Relaxed surfaces of Sc4Si3 (I-43d)

Miller indices refer to the conventional cell with roughly a = 8.1 Å. A slab's termination, or an adsorbate's site, needn't be the most stable one. Unless it was free, the lattice is the bulk crystal's, which may come from another functional.

A (100) slab (48 Sc and 36 Si atoms), relaxed in r2SCAN with the first 32 atoms held:
84
Lattice="8.188 0 0 0 16.376 0 0 0 27.182" pbc="T T F"
Sc 4.66 3.528 11.544
Sc 7.622 4.66 11.544
Sc 4.66 11.716 11.544
Sc 7.622 12.848 11.544
Si 2.047 4.094 12.002
Si 2.047 12.282 12.002
Sc 1.481 1.481 12.46
Sc 2.613 6.707 12.46
Sc 1.481 9.669 12.46
Sc 2.613 14.895 12.46
Si 4.094 1.024 13.025
Si 0 7.165 13.025
Si 4.094 9.212 13.025
Si 0 15.353 13.025
Sc 6.707 1.481 13.591
Sc 5.575 6.707 13.591
Sc 6.707 9.669 13.591
Sc 5.575 14.895 13.591
Si 6.141 4.094 14.049
Si 6.141 12.282 14.049
Sc 3.528 3.528 14.507
Sc 0.566 4.66 14.507
Sc 3.528 11.716 14.507
Sc 0.566 12.848 14.507
Si 1.024 2.047 15.072
Si 3.071 6.141 15.072
Si 1.024 10.235 15.072
Si 3.071 14.329 15.072
Sc 3.528 0.566 15.638
Sc 0.566 7.622 15.638
Sc 3.528 8.754 15.638
Sc 0.566 15.81 15.638
Sc 3.577 0.916 7.675
Sc 3.577 9.104 7.675
Si 5.978 0.045 7.944
Si 5.978 8.233 7.944
Sc 6.547 2.574 8.517
Sc 5.664 5.667 8.483
Sc 6.547 10.762 8.517
Sc 5.664 13.855 8.483
Si 3.983 3.379 8.686
Si 3.983 11.567 8.686
Si 8.183 4.903 8.825
Si 8.183 13.091 8.825
Sc 1.469 2.712 9.634
Sc 2.554 5.598 9.576
Sc 1.469 10.9 9.634
Sc 2.554 13.786 9.576
Si 2.156 0.09 9.858
Si 2.156 8.278 9.858
Sc 7.756 7.627 10.144
Sc 7.756 15.815 10.144
Sc 4.754 0.494 10.481
Sc 4.754 8.682 10.481
Si 7.192 2 10.995
Si 5.129 6.105 11.014
Si 7.192 10.188 10.995
Si 5.129 14.293 11.014
Si 6.139 0.001 16.043
Si 6.139 8.189 16.043
Sc 6.689 2.553 16.481
Sc 5.592 5.635 16.483
Sc 6.689 10.741 16.481
Sc 5.592 13.823 16.483
Si 4.089 3.232 17.281
Si 0.004 4.958 17.28
Si 4.089 11.42 17.281
Si 0.004 13.146 17.28
Sc 1.39 2.523 17.763
Sc 2.704 5.668 17.76
Sc 1.39 10.711 17.763
Sc 2.704 13.856 17.76
Si 2.046 0.002 18.024
Si 2.046 8.19 18.024
Sc 4.685 0.81 18.539
Sc 7.595 7.378 18.538
Sc 4.685 8.998 18.539
Sc 7.595 15.566 18.538
Si 7.213 1.74 19.085
Sc 6.141 4.094 19.086
Si 5.067 6.446 19.086
Si 7.213 9.928 19.085
Sc 6.141 12.282 19.086
Si 5.067 14.634 19.086

A (100) slab (24 Sc and 18 Si atoms), relaxed in r2SCAN with the first 17 atoms held:
42
Lattice="8.188 0 0 0 8.188 0 0 0 26.7242" pbc="T T F"
Sc 0.566 0.566 11.086
Sc 7.622 3.528 11.086
Si 0 6.141 11.544
Sc 2.613 5.575 12.002
Sc 5.575 6.707 12.002
Si 3.071 0 12.568
Si 5.118 4.094 12.568
Sc 5.575 1.481 13.133
Sc 2.613 2.613 13.133
Si 0 2.047 13.591
Sc 7.622 4.66 14.049
Sc 0.566 7.622 14.049
Si 2.047 5.118 14.615
Si 6.141 7.165 14.615
Sc 4.66 4.66 15.18
Sc 3.528 7.622 15.18
Si 4.094 2.047 15.638
Si 4.094 2.047 7.544
Sc 6.643 1.623 8.033
Sc 1.545 2.471 8.033
Si 7.45 4.12 8.403
Si 0.738 8.163 8.403
Sc 1.497 5.621 9.104
Sc 6.691 6.661 9.104
Si 4.094 6.141 9.647
Sc 3.506 0.534 9.767
Sc 4.682 3.56 9.767
Si 6.115 0.99 10.562
Si 2.073 3.104 10.562
Sc 6.71 1.523 16.097
Sc 1.478 2.571 16.097
Si 7.188 4.176 16.677
Si 1 8.107 16.677
Sc 1.557 5.523 17.262
Sc 6.631 6.759 17.262
Si 4.094 6.141 17.638
Sc 3.595 0.572 18.048
Sc 4.593 3.522 18.048
Si 6.151 1.3 18.82
Si 2.037 2.794 18.82
Sc 0.458 0.573 19.109
Sc 7.73 3.521 19.109

A (310) slab (32 Sc and 24 Si atoms), relaxed in r2SCAN with the first 24 atoms held:
56
Lattice="8.188 0 0 -4.094 12.9464 0 0 0 24.5757" pbc="T T F"
Sc 3.528 6.115 10.295
Sc 1.481 12.589 10.295
Sc 3.528 2.947 10.431
Si 1.024 4.531 10.363
Sc -2.613 9.42 10.431
Si 6.141 2.266 10.687
Sc 0.566 7.189 10.653
Si 4.094 11.975 10.687
Sc -1.481 12.231 11.368
Si 3.071 8.415 11.658
Sc 6.707 4.599 11.947
Si 2.047 1.618 12.629
Si 4.094 4.855 12.629
Sc 0.566 9.642 12.663
Sc 7.622 0.937 12.884
Sc 5.575 7.41 12.884
Sc 1.481 4.242 13.02
Sc 3.528 10.715 13.02
Si 1.024 12.299 12.952
Sc 4.66 2.01 13.242
Si 0 6.797 13.276
Si -2.047 10.033 13.276
Sc 2.613 7.052 13.957
Si -1.024 3.237 14.247
Si -0.22 2.303 7.489
Sc 4.463 7.085 7.602
Si 1.853 11.951 7.566
Si -2.937 9.732 7.657
Sc 1.851 4.104 7.849
Sc 5.368 1.68 7.873
Sc -0.67 11.448 7.935
Sc -0.621 8.29 8.03
Sc -3.789 12.476 7.987
Si 4.416 4.358 8.101
Si 1.815 7.066 8.12
Sc -1.236 4.43 8.766
Si 2.821 0.866 8.883
Sc 2.548 9.686 9.028
Si -2.03 6.802 9.934
Sc 0.514 1.88 10.099
Si 0.026 10.052 10.083
Sc -1.5 12.391 14.56
Sc 4.519 4.441 15.272
Sc 1.517 2.29 15.368
Sc -0.505 8.682 15.399
Si 2.199 9.302 15.355
Sc -0.56 5.49 15.46
Si 4.06 12.743 15.452
Sc 1.417 11.882 15.622
Si 5.335 7.089 15.803
Sc 4.828 9.959 15.844
Si 4.073 1.543 15.901
Si 1.98 4.984 15.926
Sc 6.599 1.816 16.33
Si -0.954 10.906 16.644
Sc 2.935 7.222 16.921

A (211) slab (32 Sc and 24 Si atoms), relaxed in r2SCAN with the first 22 atoms held:
56
Lattice="7.091 0 0 0 11.5796 0 0 0 27.9852" pbc="T T F"
Si 0.591 0.724 11.672
Si 4.136 5.066 11.672
Sc 2.037 6.59 12.464
Si 6.5 7.961 12.508
Si 2.955 9.408 12.508
Sc 5.583 10.78 12.464
Si 4.136 1.447 12.926
Si 0.591 4.342 12.926
Sc 2.037 0 13.85
Sc 5.583 5.79 13.85
Sc 6.764 2.095 14.135
Sc 3.219 3.695 14.135
Sc 0.98 8.685 14.597
Sc 4.525 8.685 14.597
Si 2.955 6.514 15.015
Si 6.5 10.856 15.015
Sc 4.401 0.8 15.807
Sc 0.855 4.99 15.807
Si 1.773 2.171 15.851
Si 5.318 3.619 15.851
Si 6.5 7.237 16.269
Si 2.955 10.132 16.269
Sc 2.152 1.801 7.73
Sc 5.698 3.988 7.73
Sc 6.948 8.572 8.104
Sc 3.402 8.797 8.104
Si 5.121 6.594 8.179
Si 1.575 10.776 8.179
Si 4.214 2.296 9.139
Si 0.668 3.494 9.139
Sc 6.652 0.715 9.19
Sc 3.106 5.074 9.19
Si 1.752 7.312 9.608
Si 5.297 10.058 9.608
Sc 6.753 5.8 10.425
Sc 3.207 11.569 10.425
Sc 4.387 7.868 10.859
Sc 0.841 9.501 10.859
Sc 2.192 2.873 11.293
Sc 5.737 2.917 11.293
Sc 0.862 0.015 17.184
Sc 4.407 5.774 17.184
Sc 2.059 7.849 17.452
Sc 5.604 9.52 17.452
Sc 3.38 2.867 18.143
Sc 6.925 2.923 18.143
Si 5.237 0.636 18.336
Si 1.692 5.153 18.336
Sc 6.627 6.712 19.157
Si 4.225 8.066 19.186
Si 0.68 9.304 19.186
Sc 3.081 10.657 19.157
Si 1.697 1.356 19.554
Si 5.242 4.434 19.554
Sc 3.279 5.908 20.24
Sc 6.824 11.461 20.24

A (321) slab (40 Sc and 30 Si atoms), relaxed in r2SCAN with the first 29 atoms held:
70
Lattice="7.091 0 0 -2.3637 17.6881 0 0 0 27.0511" pbc="T T F"
Si 0.591 13.108 11.308
Sc 4.401 5.619 11.524
Sc 3.219 14.463 11.524
Sc 0.855 7.19 11.827
Si 4.136 2.685 11.855
Sc 3.219 9.301 11.942
Si 1.773 16.583 12.403
Si 0.591 1.737 12.95
Sc 2.037 4.031 12.921
Sc -0.327 14.987 13.036
Si -0.591 5.37 13.223
Si 0.591 9.792 13.223
Sc -1.384 12.003 13.223
Sc 2.162 12.003 13.223
Si 2.955 6.791 13.497
Sc 5.583 8.146 13.713
Sc 4.401 16.99 13.713
Sc 3.219 0.873 14.015
Si 4.136 14.056 14.044
Sc 5.583 2.984 14.13
Si 4.136 10.265 14.591
Si 0.591 13.108 15.138
Sc 2.037 15.402 15.109
Sc 2.037 8.67 15.224
Si 2.955 3.474 15.412
Sc 0.98 5.685 15.412
Sc 4.525 5.685 15.412
Si -0.591 16.741 15.412
Si 5.318 0.474 15.685
Sc 5.667 2.347 7.846
Si 3.084 14.288 8.625
Sc 4.168 16.717 8.597
Si 5.091 4.863 8.727
Si 4.07 0.432 8.79
Sc -0.158 6.837 8.99
Sc 3.379 7.072 9.042
Si 0.607 1.588 9.124
Sc 3.06 3.128 9.408
Si 1.6 9.016 9.504
Sc 2.193 11.912 9.467
Sc -1.616 13.508 9.707
Sc 1.005 15.631 9.778
Si 1.756 5.286 10.213
Sc -0.33 3.65 10.758
Si 5.306 8.007 10.765
Sc -0.403 10.274 10.777
Si -1.696 16.017 10.899
Sc 2.164 0.588 11.039
Sc 5.702 0.646 11.039
Si 4.189 11.686 11.102
Sc 0.83 1.817 15.906
Sc -0.307 10.638 15.863
Si -0.699 7.816 16.212
Sc 3.247 12.264 16.211
Sc -1.492 14.332 16.29
Si 6.452 4.02 16.743
Sc 4.437 2.373 17.293
Sc 4.255 9.148 17.298
Si 2.824 6.701 17.352
Si 1.861 10.473 17.618
Si 2.895 14.826 17.607
Sc 0.993 16.921 17.618
Sc 4.74 16.968 17.699
Sc 1.782 4.136 17.914
Si 5.408 11.695 17.861
Sc 0.727 13.05 18.058
Sc 0.877 8.161 18.22
Si 2.073 1.47 18.332
Si -0.647 15.226 18.87
Sc 4.489 13.642 19.267

A (411) slab (48 Sc and 36 Si atoms), relaxed in r2SCAN with the first 32 atoms held:
84
Lattice="11.5796 0 0 -5.7898 12.282 0 0 0 26.0734" pbc="T T F"
Si 3.619 2.047 10.827
Sc 0 6.707 10.904
Sc 2.895 7.928 11.335
Si 0.724 9.553 11.31
Sc 7.885 5.647 11.5
Sc -0.8 11.788 11.5
Si 7.237 1.024 11.551
Si -3.619 10.917 11.792
Sc 5.79 3.295 11.869
Sc 2.895 4.516 12.3
Si 5.066 6.141 12.275
Sc 9.485 2.236 12.465
Sc 6.59 8.377 12.465
Si 4.342 9.894 12.516
Si -2.171 7.506 12.757
Sc 5.79 12.165 12.834
Si 0.724 2.729 13.24
Sc 2.895 1.104 13.265
Sc -0.8 4.965 13.43
Sc 2.095 11.106 13.43
Si 1.447 6.482 13.481
Si 7.961 4.094 13.722
Sc 0 8.754 13.799
Sc -2.895 9.975 14.23
Si -0.724 11.6 14.205
Sc 6.59 1.553 14.395
Si 4.342 3.071 14.446
Sc 3.695 7.694 14.395
Si 9.408 0.682 14.687
Sc 5.79 5.342 14.763
Sc -2.895 6.563 15.195
Si 6.514 8.188 15.17
Sc -2.35 9.134 7.409
Sc 4.602 11.604 7.735
Sc 2.189 7.021 7.842
Si -4.716 10.062 7.838
Si 7.876 0.05 7.955
Si -0.502 7.287 8.058
Si 0.079 1.774 8.226
Sc 0.098 4.586 8.184
Sc 8.698 5.871 8.549
Sc 0.858 9.852 8.582
Si -1.404 11.223 8.698
Sc 3.679 3.636 8.767
Si 3.589 9.037 8.798
Sc 5.847 1.233 9.096
Si 6.498 4.053 9.121
Sc 8.882 2.299 9.19
Si 7.314 8.048 9.228
Sc 2.1 0.088 9.437
Sc 5.145 6.434 9.587
Si 2.207 5.454 9.885
Si 10.933 0.598 10.198
Sc 5.738 10.093 10.205
Sc 2.841 11.363 10.399
Si -1.473 4.441 10.482
Sc -2.102 9.112 10.529
Sc 0.793 2.913 10.64
Sc 2.108 4.254 15.367
Sc 4.982 10.449 15.395
Si -4.359 11.927 15.371
Sc 0.012 1.901 15.741
Si 2.138 9.607 15.723
Si -0.681 4.773 16.126
Sc 3.776 0.808 16.228
Sc 0.801 7.03 16.221
Sc 8.646 3.115 16.411
Si -1.477 8.473 16.447
Si 3.45 6.156 16.84
Sc -0.096 10.792 16.777
Si 6.484 1.273 17.134
Sc -3.785 9.744 17.183
Sc 3.076 12.167 17.243
Sc 4.96 3.617 17.266
Si 7.258 5.235 17.345
Sc 5.718 7.349 17.501
Si 2.345 2.526 17.553
Sc -1.972 6.27 18.037
Sc 2.981 8.634 17.957
Sc 0.926 0.21 18.234
Si 5.153 10.082 18.16
Si 10.334 1.874 18.265
Si -2.254 11.491 18.325
Sc 0.402 3.925 18.392
